Relaxed structures: amorphous SiO2/HfO2 with an oxide layer of 75% Dy and 25% P

Each slab has the added oxide between SiO2 below and HfO2 above. Learned potentials melted, quenched and relaxed it. DFT then relaxed only its middle, for up to 12 steps.

A slab (Dy6Hf24O110P2Si24), relaxed in r2SCAN:
166
Lattice="10.5 0 0 0 10.5 0 0 0 29" pbc="T T F"
O 6.755 5.609 5.111
O 3.919 6.022 5.101
O 9.316 6.219 5.119
O 10.026 8.776 5.118
O 8.464 3.611 5.286
O 1.366 6.71 5.284
O 8.96 0.891 5.5
Si 8.218 5.173 5.685
Si 10.4 7.28 5.686
O 2.693 2.35 5.798
Si 5.292 5.45 5.785
O 5.055 3.831 5.852
O 0.951 0.298 5.965
Si 9.948 10.167 5.968
Si 2.692 6.386 6.136
Si 8.991 2.382 6.205
O 4.995 1.237 6.493
Si 4.161 2.634 6.47
O 0.071 2.704 6.477
Si 1.38 1.749 6.564
O 3.12 7.67 7.03
O 5.299 9.043 7.104
O 2.547 5.173 7.229
O 5.401 6.365 7.152
O 8.339 5.241 7.304
O 10.437 7.407 7.316
O 9.418 9.768 7.466
Si 5.199 0.071 7.619
O 8.08 2.36 7.559
Si 4.609 7.704 7.687
O 3.86 3.095 7.992
O 1.715 1.569 8.127
O 6.625 0.3 8.326
Si 9.597 8.398 8.316
O 3.906 0.121 8.597
Si 3.162 4.442 8.557
O 8.208 7.57 8.585
Si 8.342 5.941 8.745
Si 7.563 1.506 8.816
Si 2.613 0.813 9.283
O 4.902 7.639 9.259
O 4.345 5.163 9.4
O 6.906 5.617 9.44
O 2.046 4.38 9.748
O 10.287 8.645 9.713
O 9.457 5.519 9.839
O 8.754 1.058 9.872
O 6.913 2.538 9.939
Si 5.479 6.222 9.859
O 1.858 10.228 10.243
O 3.122 1.908 10.349
Si 8.161 2.158 10.976
Si 9.549 8.744 11.145
O 9.231 3.327 11.204
Si 9.602 4.874 11.339
O 7.999 8.937 11.317
Si 2.135 4.662 11.352
O 5.533 6.534 11.436
O 0.639 5.005 11.828
Si 1.402 10.133 11.836
O 10.276 9.983 11.946
Si 2.9 1.907 11.956
O 3.027 5.872 12.005
O 10.148 7.477 11.975
O 2.635 3.448 12.28
O 1.543 1.149 12.436
O 7.631 1.625 12.376
O 8.778 5.504 12.616
Si 4.635 5.928 12.625
O 4.115 1.196 12.696
O 2.249 9.104 12.725
O 5.115 4.489 13.052
Dy 7.882 10.059 13.199
Si 9.39 6.865 13.268
Dy 5.787 2.446 13.56
O 4.32 7.106 13.736
Dy 4.252 9.52 13.701
O 6.065 0.074 14.033
O 8.382 7.891 14.007
Dy 2.228 6.468 14.268
O 0.014 6.84 14.496
O 7.31 3.57 14.671
O 9.841 3.327 14.941
O 9.082 10.227 15.041
O 2.672 4.553 15.236
O 4.399 2.648 15.293
Dy 10.425 1.292 15.641
P 8.494 3.65 15.582
Hf 9.572 8.396 15.714
O 3.733 9.531 15.738
P 3.203 3.294 15.894
O 2.021 2.263 16.1
O 0.759 9.572 16.084
O 8.484 4.943 16.413
O 2.296 7.104 16.376
O 8.345 2.405 16.604
O 7.868 8.199 16.744
Hf 2.424 9.173 17.02
O 3.484 3.581 17.435
O 10.459 7.389 17.694
O 0.253 1.206 17.796
Dy 7.148 6.051 17.794
O 5.709 0.657 17.909
O 5.47 7.635 17.87
O 6.181 3.994 18.016
Hf 1.683 6.202 18.041
O 0.864 4.233 18.086
Hf 6.772 9.261 18.052
Hf 7.111 2.164 18.204
O 2.843 0.375 18.322
Hf 1.91 2.341 18.272
O 8.143 0.267 18.511
O 2.634 8.022 18.791
O 3.348 5.63 19.125
O 8.661 5.669 19.261
O 7.816 8.173 19.321
O 8.636 2.63 19.435
Hf 4.66 4.099 19.369
Hf 4.446 0.739 19.491
Hf 9.805 0.75 19.475
Hf 9.928 4.201 19.533
Hf 4.41 7.419 19.519
Hf 9.664 7.592 19.532
O 3.347 2.51 19.714
O 0.107 9.42 19.923
O 5.367 9.378 19.88
O 5.85 2.296 19.966
O 0.638 2.369 20.014
O 5.739 5.843 19.971
O 0.6 6.009 19.99
O 4.575 0.633 21.638
O 9.825 0.638 21.636
O 4.579 4.134 21.639
O 9.828 4.139 21.637
O 4.58 7.639 21.641
O 9.832 7.631 21.639
O 1.85 0.633 21.832
O 7.099 0.634 21.835
O 1.853 4.134 21.834
O 7.103 4.135 21.833
O 1.858 7.633 21.832
O 7.106 7.632 21.834
Hf 0.736 2.384 22.119
Hf 5.985 2.385 22.122
Hf 0.738 5.884 22.123
Hf 5.989 5.883 22.123
Hf 0.738 9.382 22.119
Hf 5.986 9.382 22.123
Hf 3.321 0.632 23.221
Hf 8.57 0.634 23.22
Hf 3.321 4.131 23.223
Hf 8.573 4.134 23.222
Hf 3.324 7.632 23.224
Hf 8.575 7.633 23.223
O 2.172 2.381 23.648
O 4.612 2.383 23.591
O 7.422 2.385 23.65
O 9.863 2.386 23.588
O 4.615 5.881 23.592
O 9.866 5.883 23.594
O 2.173 9.382 23.648
O 4.615 9.384 23.596
O 7.424 9.382 23.649
O 9.865 9.386 23.587
O 2.174 5.884 23.652
O 7.425 5.883 23.651

A slab (Dy6Hf24O110P2Si24), relaxed in r2SCAN:
166
Lattice="10.5 0 0 0 10.5 0 0 0 30" pbc="T T F"
O 10.09 9.16 5.385
O 9.346 1.275 5.469
O 10.116 6.56 5.454
O 9.196 4.045 5.6
O 2.081 8.043 5.694
Si 0.441 7.893 5.966
O 7.469 5.895 6.135
Si 9.087 5.543 6.246
Si 9.2 10.285 6.161
O 4.703 9.292 6.285
O 7.614 9.796 6.257
Si 9.341 2.633 6.39
O 4.55 5.86 6.441
O 5.853 1.203 6.451
Si 3.198 8.731 6.766
Si 6.062 10.117 6.796
O 5.995 3.833 6.912
Si 6.083 5.442 6.908
O 0.166 2.857 7.292
Si 6.465 2.39 7.394
O 8.076 2.392 7.369
O 2.293 9.936 7.361
Si 3.392 6.002 7.642
O 0.282 7.858 7.608
O 10.027 10.475 7.566
O 1.754 5.787 7.709
O 9.614 5.577 7.822
O 3.493 7.612 7.919
Si 1.002 10.329 8.26
O 6.267 6.156 8.351
Si 0.398 6.431 8.418
O 6.15 9.936 8.413
O 3.85 4.76 8.612
O 1.461 1.271 8.841
Si 0.568 2.601 8.834
O 6.029 2.026 8.912
O 1.447 3.801 9.46
Si 6.334 0.564 9.617
O 9.701 2.487 9.645
O 0.979 9.484 9.65
Si 2.941 4.216 9.864
Si 6.709 5.964 9.912
O 0.097 6.612 9.976
O 7.862 7.069 10.105
O 7.855 0.676 10.201
O 7.419 4.582 10.402
O 3.683 2.981 10.587
O 5.355 0.143 10.828
Si 9.039 1.595 10.796
Si 9.298 7.174 10.813
O 2.873 5.48 10.906
O 5.42 6.223 10.893
O 9.422 8.759 11.015
Si 0.235 9.674 11.057
O 10.209 0.663 11.43
O 6.177 2.71 11.556
Si 7.407 3.737 11.821
Si 4.168 5.765 11.833
Si 4.624 2.878 11.906
O 8.654 2.665 11.96
O 9.364 6.45 12.243
O 1.159 9.188 12.291
Si 5.098 0.167 12.453
O 4.512 4.353 12.609
O 4.304 1.581 12.787
O 3.991 9.566 12.877
O 7.282 4.59 13.14
O 3.989 6.7 13.111
O 6.408 10.375 13.323
Si 9.182 6.903 13.788
Si 0.696 9.128 13.837
O 9.694 8.491 13.96
O 7.675 7.096 14.286
Hf 3.769 8.312 14.293
O 1.612 2.926 14.513
Dy 5.959 5.652 14.486
O 0.69 0.025 14.629
O 10.088 5.965 14.696
O 1.77 8.269 14.695
Dy 10.125 1.899 14.926
Dy 7.202 9.262 14.926
O 5.417 7.779 15.118
O 4.038 3.605 15.219
P 2.533 3.594 15.516
O 8.435 0.554 15.62
O 2.129 5.062 15.785
O 3.618 9.506 16.249
O 6.518 4.75 16.323
O 9.901 3.731 16.361
Hf 0.336 5.718 16.482
Dy 1.398 9.682 16.695
O 6.098 9.894 16.813
O 2.388 2.823 16.885
O 0.076 1.104 17.006
O 0.585 7.654 16.995
Dy 4.973 2.97 17.157
O 7.095 2.425 17.297
P 4.673 9.965 17.347
Hf 8.116 4.271 17.352
Hf 8.421 0.93 17.603
O 9.113 6.133 17.556
O 4.3 0.878 17.739
Hf 0.729 2.691 18.198
O 8.59 9.507 18.322
O 0.856 4.682 18.581
Hf 9.808 7.845 18.622
O 4.454 8.994 18.551
O 9.233 2.62 18.654
O 4.454 4.153 18.772
O 0.778 9.44 18.802
O 7.594 4.682 19.221
O 7.436 0.918 19.588
O 1.183 1.642 19.785
O 8.078 7.61 19.884
O 3.039 6.62 20.218
O 0.159 7.031 20.165
Hf 7.755 9.621 20.308
Hf 4.221 8.237 20.415
Dy 7.901 2.842 20.457
Hf 4.262 4.978 20.469
Hf 0.875 5.288 20.543
O 5.594 6.639 20.492
Hf 0.991 10.351 20.532
Hf 7.416 5.953 20.694
O 2.514 4.174 21.115
O 9.583 4.308 21.088
O 5.964 9.221 21.082
O 2.663 9.391 21.067
O 9.62 9.7 21.065
O 6.155 4.138 21.163
O 0.821 0.249 22.742
O 4.333 0.244 22.746
O 7.833 0.248 22.744
O 0.816 5.497 22.739
O 4.332 5.493 22.741
O 7.82 5.499 22.742
O 0.822 2.973 22.933
O 4.324 2.967 22.93
O 7.822 2.972 22.934
O 0.827 8.223 22.928
O 4.33 8.22 22.934
O 7.828 8.222 22.939
Hf 2.573 4.087 23.22
Hf 6.073 4.09 23.225
Hf 9.571 4.091 23.223
Hf 2.578 9.339 23.225
Hf 6.08 9.339 23.228
Hf 9.578 9.343 23.226
Hf 0.822 1.506 24.324
Hf 4.325 1.506 24.325
Hf 7.825 1.506 24.325
Hf 0.824 6.756 24.319
Hf 4.327 6.753 24.322
Hf 7.826 6.753 24.326
O 2.575 0.214 24.693
O 6.081 0.215 24.697
O 9.578 0.215 24.699
O 2.574 5.464 24.684
O 6.075 5.464 24.698
O 9.571 5.465 24.694
O 2.574 2.655 24.75
O 6.071 2.657 24.754
O 9.572 2.657 24.752
O 2.575 7.903 24.75
O 6.075 7.905 24.756
O 9.58 7.906 24.752

A slab (Dy6Hf24O110P2Si24), relaxed in r2SCAN:
166
Lattice="10.5 0 0 0 10.5 0 0 0 29" pbc="T T F"
O 8.869 8.301 5.081
O 10.175 5.834 5.202
O 0.759 0.532 5.338
O 6.502 7.397 5.328
O 6.655 10.052 5.331
O 0.396 3.266 5.384
O 6.299 2.237 5.467
O 8.28 4 5.482
O 0.887 8.255 5.643
Si 7.415 8.677 5.725
Si 10.03 7.358 5.769
Si 9.808 4.388 5.877
O 5.803 4.938 5.88
Si 6.811 3.659 6.074
Si 0.844 1.93 6.189
Si 6.358 0.833 6.312
Si 0.954 9.727 6.324
Si 6.037 6.415 6.523
O 2.39 1.992 6.752
O 4.859 0.7 7.028
O 2.43 9.941 6.992
O 7.738 0.859 7.211
O 4.779 7.23 7.165
O 9.678 7.114 7.332
O 10.159 9.803 7.346
O 10.222 1.77 7.388
O 7.6 8.695 7.367
Si 3.263 0.778 7.462
O 9.866 4.404 7.491
O 6.827 3.411 7.67
O 7.197 6.24 7.682
Si 9.21 0.554 7.858
Si 8.287 7.394 8.1
O 2.878 5.903 8.232
O 4.265 3.652 8.489
Si 3.914 7.117 8.508
Si 0.02 4.125 8.936
O 3.118 0.949 9.045
Si 5.811 3.233 8.989
O 1.638 3.729 8.974
Si 3.063 4.55 9.019
O 3.072 8.358 9.128
O 9.137 0.55 9.483
O 5.535 1.711 9.636
O 4.903 6.657 9.658
O 8.416 7.493 9.651
O 10.01 2.932 9.915
O 10.39 5.4 9.919
O 6.378 4.2 10.125
Si 4.166 1.035 10.298
Si 9.205 1.694 10.635
O 3.147 4.853 10.64
Dy 6.757 6.518 10.605
Si 3.059 8.731 10.718
O 4.106 9.986 10.901
O 1.498 9.163 11.088
O 7.861 2.078 11.325
O 3.569 2.034 11.397
Dy 1.809 3.18 11.471
Si 9.959 5.585 11.489
O 3.362 7.424 11.681
O 8.388 5.362 11.753
O 10.342 1.423 11.884
Si 3.798 5.836 11.881
O 0.144 6.993 11.906
O 6.904 8.345 11.927
O 9.309 9.169 11.916
Si 0.335 8.567 12.036
Dy 6.875 3.743 12.248
O 5.343 5.554 12.202
O 0.259 4.549 12.461
P 8.025 8.808 12.785
O 2.892 5.132 13.046
Si 10.333 1.852 13.466
O 0.779 8.948 13.555
O 7.76 10.036 13.63
O 1.306 2.562 13.655
O 9.017 2.82 13.754
O 8.42 7.632 13.765
O 6.252 2.537 13.999
Dy 1.336 4.784 14.403
O 4.005 1.518 14.627
O 10.376 0.839 14.72
O 7.622 4.941 14.698
P 5.399 1.934 15.104
Si 8.553 3.667 15.074
O 0.433 6.834 15.086
Si 0.579 8.489 15.073
Hf 8.852 6.531 15.351
Dy 8.252 0.366 15.535
Dy 2.113 1.298 15.488
O 9.803 4.566 15.711
O 6.117 0.773 15.776
O 9.645 8.829 15.854
O 1.833 9.165 15.857
O 2.121 3.454 16.093
O 5.21 3.068 16.188
O 8.417 2.596 16.308
O 8.31 7.021 17.215
O 3.299 0.442 17.445
O 7.85 10.119 17.622
O 0.464 5.126 17.823
O 4.019 5.23 17.753
O 0.282 10.394 17.766
Hf 9.381 3.711 17.916
O 7.443 4.55 17.901
Hf 2.124 9.319 17.864
Hf 5.521 3.769 17.994
Hf 2.26 4.063 17.956
Hf 9.3 8.752 18.008
O 0.668 7.88 18.219
O 0.77 2.68 18.404
O 5.97 1.968 18.738
O 3.254 8.037 18.78
O 3.637 2.87 18.859
O 8.904 2.098 19.053
O 5.953 7.354 19.058
Hf 4.095 0.963 19.214
Hf 7.481 6.19 19.212
Hf 7.387 0.659 19.26
Hf 0.222 1.036 19.362
Hf 0.34 6.306 19.403
Hf 4.214 6.47 19.356
O 9.067 7.449 19.593
O 2.151 0.013 19.739
O 9.287 4.868 19.748
O 5.732 4.896 19.827
O 2.197 5.307 19.779
O 9.211 10.123 19.828
O 5.65 10.229 19.828
O 0.45 0.92 21.449
O 3.954 0.915 21.448
O 7.458 0.919 21.452
O 0.454 6.17 21.461
O 3.956 6.165 21.457
O 7.462 6.168 21.456
O 3.954 3.639 21.646
O 0.458 8.89 21.648
O 3.959 8.888 21.643
O 7.462 8.891 21.646
O 0.457 3.643 21.657
O 7.459 3.642 21.651
Hf 2.207 4.757 21.944
Hf 5.706 4.756 21.938
Hf 9.208 4.759 21.945
Hf 2.208 10.005 21.928
Hf 5.71 10.006 21.932
Hf 9.209 10.01 21.934
Hf 0.456 2.168 23.039
Hf 3.954 2.168 23.034
Hf 7.456 2.17 23.038
Hf 0.459 7.424 23.044
Hf 3.96 7.422 23.038
Hf 7.461 7.422 23.039
O 2.204 0.874 23.399
O 5.706 0.875 23.404
O 9.206 0.877 23.409
O 2.208 6.129 23.415
O 5.711 6.126 23.409
O 9.208 6.129 23.419
O 2.208 3.316 23.471
O 5.703 3.316 23.461
O 9.206 3.319 23.471
O 2.212 8.571 23.462
O 5.71 8.568 23.46
O 9.21 8.573 23.466

A slab (Dy6Hf24O110P2Si24), relaxed in r2SCAN:
166
Lattice="10.5 0 0 0 10.5 0 0 0 29" pbc="T T F"
O 4.819 0.511 5.057
O 2.461 5.691 5.221
O 5.513 8.206 5.209
O 1.726 8.403 5.324
O 7.354 10.024 5.325
O 10.147 10.12 5.298
O 2.208 0.648 5.385
O 3.628 3.132 5.412
O 5.112 5.533 5.398
O 7.657 6.452 5.362
O 10.402 6.494 5.591
Si 3.611 1.467 5.734
Si 5.764 9.775 5.653
Si 3.704 4.766 5.824
Si 6.106 6.777 5.801
Si 1.202 9.896 5.804
Si 1.471 6.856 5.859
Si 8.765 9.824 6.142
Si 8.962 6.721 6.333
O 8.879 8.307 6.738
O 8.666 0.412 7.332
O 3.866 1.414 7.334
O 5.441 9.821 7.26
O 3.632 4.993 7.444
O 6.324 6.992 7.407
O 1.096 9.805 7.408
O 8.414 3.063 7.479
O 1.766 6.825 7.468
O 8.94 5.704 7.613
Si 7.987 1.631 8.129
Si 5.03 0.634 8.151
O 6.371 1.542 8.201
Si 3.048 6.274 8.289
Si 8.961 4.293 8.409
O 4.09 7.516 8.488
O 0.04 3.918 8.77
Si 5.739 7.57 8.764
Si 0.901 10.379 8.926
O 1.024 1.521 9.099
O 6.399 8.952 9.389
O 4.462 0.127 9.58
O 8.416 1.427 9.648
O 8.122 4.406 9.725
O 10.118 9.716 9.667
O 2.428 6.012 9.756
O 2.095 9.802 9.813
Si 0.573 2.866 9.919
O 6.359 6.749 10.063
Si 3.469 9.831 10.593
Si 6.834 8.176 10.81
O 1.701 3.538 11.045
O 8.444 8.182 11.042
Si 2.998 6.625 11.127
Si 8.672 1.593 11.227
O 10.146 2.35 11.153
O 3.382 8.234 11.217
Si 9.598 9.312 11.164
O 4.391 5.901 11.357
Dy 8.094 4.587 11.784
O 8.939 0.126 11.86
O 3.579 0.167 11.975
O 5.958 8.69 12.035
O 7.703 2.501 12.069
O 10.132 5.015 12.111
O 0.326 8.809 12.113
Si 1.112 4.628 12.267
O 2.035 5.991 12.298
Si 5.211 5.781 12.713
O 6.752 5.962 12.745
Dy 2.514 1.932 12.875
O 4.851 4.187 13.071
O 1.365 0.358 13.543
Dy 4.39 8.966 13.456
Si 0.949 9.268 13.564
O 1.49 3.841 13.672
O 4.493 6.714 13.87
O 2.223 8.341 14.029
O 4.049 2.496 14.509
P 5.127 3.6 14.489
O 6.554 3.105 14.629
O 10.314 9.202 14.736
O 6.27 8.558 14.998
Dy 2.293 6.18 15.228
O 4.85 10.463 15.179
O 9.518 1.91 15.328
O 0.02 5.541 15.285
O 7.67 6.249 15.344
O 7.322 0.408 15.372
O 4.877 4.742 15.498
P 6.212 9.927 15.738
Hf 0.384 3.414 15.778
Hf 5.756 6.682 15.755
Hf 10.398 0.216 16.022
O 1.461 1.61 16.041
Si 9.023 5.681 15.964
O 8.796 4.063 16.133
Hf 7.657 2.322 16.215
O 2.292 4.21 16.446
O 3.827 7.359 16.413
Dy 3.636 1.416 16.478
O 5.697 2.344 16.975
O 6.259 9.687 17.233
O 1.395 6.832 17.261
O 9.172 6.415 17.419
O 0.952 9.758 17.511
O 9.128 0.244 17.574
O 3.614 10.147 17.638
O 6.172 6.494 17.711
O 0.274 3.355 17.832
Hf 2.574 8.466 17.75
O 7.809 2.847 18.28
Hf 2.36 3.768 18.376
O 3.621 2.258 18.549
O 4.061 4.741 18.742
Hf 5.651 3.031 18.837
Hf 0.28 6.566 18.906
Hf 7.845 6.584 19.057
Dy 5.203 9.922 19.092
Hf 10.161 9.928 19.071
O 3.837 8.077 19.218
Hf 4.867 6.44 19.343
O 9.223 8.055 19.295
Hf 9.456 3.095 19.373
O 9.277 5.101 19.541
O 1.209 8.305 19.549
O 1.397 4.991 19.634
O 0.063 1.333 19.704
O 6.119 1.335 19.701
O 6.47 4.933 19.68
O 6.421 8.015 19.693
O 2.727 3.057 21.258
O 7.979 3.057 21.276
O 2.722 6.556 21.257
O 7.974 6.561 21.275
O 2.728 10.07 21.259
O 7.983 10.067 21.276
O 0.197 3.057 21.462
O 5.453 3.059 21.468
O 0.194 6.556 21.459
O 5.449 6.561 21.462
O 0.2 10.059 21.464
O 5.454 10.062 21.467
Hf 1.314 1.309 21.744
Hf 1.31 4.807 21.742
Hf 1.309 8.308 21.74
Hf 6.569 1.31 21.761
Hf 6.564 4.81 21.758
Hf 6.564 8.31 21.759
Hf 3.974 3.059 22.849
Hf 3.972 6.559 22.846
Hf 3.977 10.062 22.847
Hf 9.231 3.055 22.859
Hf 9.228 6.555 22.858
Hf 9.233 10.057 22.859
O 2.683 1.314 23.219
O 7.937 1.31 23.237
O 2.679 4.811 23.215
O 7.933 4.808 23.232
O 2.68 8.311 23.209
O 7.934 8.31 23.232
O 5.123 1.309 23.281
O 10.38 1.306 23.279
O 5.119 4.812 23.276
O 10.376 4.806 23.276
O 5.119 8.31 23.277
O 10.376 8.304 23.274

A slab (Dy6Hf24O110P2Si24), relaxed in r2SCAN:
166
Lattice="10.5 0 0 0 10.5 0 0 0 30" pbc="T T F"
O 3.032 5.545 5.488
O 1.016 7.548 5.523
O 3.666 2.724 5.565
O 10.329 9.98 5.713
O 8.821 7.913 5.789
O 4.324 0.111 5.949
O 6.169 8.656 5.913
O 1.853 0.997 6.096
O 9.912 2.078 6.209
O 6.963 6.157 6.153
Si 2.386 6.914 6.17
O 3.54 8.05 6.151
Si 10.304 8.427 6.191
Si 3.625 4.202 6.255
Si 3.38 1.358 6.417
Si 0.332 0.782 6.532
Si 7.364 7.682 6.457
Si 4.714 9.126 6.494
O 7.902 3.769 6.641
O 5.187 4.408 6.622
O 10.488 4.592 6.933
Si 6.7 4.818 6.999
Si 9.413 3.357 7.077
O 2.556 3.998 7.478
O 1.871 6.428 7.654
O 10.494 8.426 7.822
Si 1.29 4.928 7.89
O 3.558 1.579 8.024
O 0.295 0.471 8.135
O 7.48 7.823 8.056
O 4.841 9.188 8.096
O 9.469 2.91 8.638
O 6.757 5.049 8.61
Si 10.331 9.633 8.911
O 4.723 3.605 9.238
Si 4.105 2.135 9.423
O 0.832 4.592 9.402
O 8.783 9.722 9.387
Si 7.698 8.509 9.501
Si 4.883 9.693 9.63
Si 5.813 4.587 9.838
O 4.963 0.808 9.904
Si 10.247 3.512 9.986
O 0.882 9.233 10.048
O 6.3 9.062 10.179
O 3.588 9.086 10.43
O 3.023 2.595 10.5
O 5.005 5.81 10.543
O 8.355 7.406 10.493
O 0.511 2.392 10.909
O 6.597 3.73 10.956
O 9.297 4.257 11.058
Si 2.107 9.426 11.061
O 2.185 0.455 11.495
Si 1.971 2.035 11.549
Si 8.115 7.257 12.083
Si 5.09 6.097 12.151
O 6.576 6.805 12.282
O 1.671 8.701 12.438
Si 6.309 3.539 12.555
Si 9.166 4.501 12.677
O 9.084 6.167 12.822
O 4.171 7.184 12.826
O 8.168 8.623 12.925
O 5.671 2.156 12.995
O 5.206 4.692 12.96
O 2.391 2.429 13.072
O 7.754 3.88 13.22
O 10.341 3.888 13.549
Dy 5.632 8.653 13.486
Si 1.845 9.496 13.861
O 3.426 9.841 14.02
O 0.906 0.264 14.204
Dy 4.188 1.391 14.273
Dy 0.827 2.37 14.655
O 5.856 10.47 14.771
Dy 8.847 8.073 14.948
O 1.21 8.301 14.87
O 6.658 7.696 15.039
O 8.402 10.14 15.897
O 2.916 2.118 16.11
O 1.072 6.2 16.143
O 8.553 6.263 16.121
Si 6.754 10.412 16.104
O 9.863 2.848 16.316
P 1.226 7.689 16.309
O 6.837 1.417 16.725
Dy 6.59 6.808 16.986
O 2.464 8.185 17.044
O 10.41 8.246 16.957
Dy 9.912 4.995 17.098
O 6.262 9.223 17.094
Hf 8.86 1.376 17.188
P 2.852 2.142 17.665
O 1.766 3.172 18.06
O 10.349 0.431 18.211
O 2.423 0.738 18.217
O 4.22 2.464 18.326
O 5.258 5.218 18.358
O 8.01 5.122 18.551
O 4.814 7.747 18.569
O 7.973 7.772 18.559
O 8.198 2.535 18.72
O 0.833 5.588 18.824
Hf 3.155 9.002 18.837
Hf 9.66 9.036 18.785
O 8.002 10.379 18.756
Hf 6.498 3.76 18.975
O 4.72 10.311 18.981
Hf 6.365 9.093 19.175
O 1.137 8.87 19.361
Hf 1.167 3.811 20.01
Hf 1.045 0.69 20.055
Hf 4.704 6.287 20.071
O 10.331 2.291 20.248
Hf 8.163 6.32 20.206
O 3.043 7.515 20.248
Hf 8.127 1.195 20.304
Hf 4.315 1.311 20.255
O 6.174 2.235 20.267
O 9.725 7.605 20.338
O 2.508 2.259 20.44
Hf 1.107 6.831 20.351
O 6.384 7.415 20.483
O 6.409 4.875 20.668
O 2.716 5.025 20.703
O 2.882 10.241 20.69
O 9.754 10.268 20.691
O 9.971 5.008 20.786
O 6.569 10.283 20.796
O 1.114 0.939 22.359
O 4.621 0.941 22.354
O 8.124 0.935 22.363
O 1.11 6.187 22.359
O 4.62 6.186 22.355
O 8.116 6.186 22.359
O 1.114 3.662 22.547
O 4.617 3.665 22.548
O 8.115 3.658 22.548
O 4.623 8.916 22.538
O 1.119 8.914 22.55
O 8.125 8.911 22.55
Hf 2.865 4.782 22.84
Hf 6.369 4.783 22.842
Hf 9.864 4.781 22.84
Hf 2.872 10.034 22.837
Hf 6.375 10.034 22.837
Hf 9.871 10.034 22.848
Hf 1.117 2.198 23.939
Hf 4.619 2.199 23.937
Hf 8.117 2.197 23.943
Hf 1.115 7.448 23.939
Hf 8.118 7.446 23.941
Hf 4.618 7.451 23.932
O 2.873 0.91 24.304
O 6.369 0.91 24.306
O 9.872 0.909 24.319
O 2.866 6.162 24.305
O 6.369 6.16 24.311
O 9.866 6.157 24.311
O 9.865 3.349 24.368
O 2.866 3.35 24.367
O 6.366 3.351 24.372
O 2.872 8.601 24.362
O 6.366 8.602 24.362
O 9.868 8.599 24.375
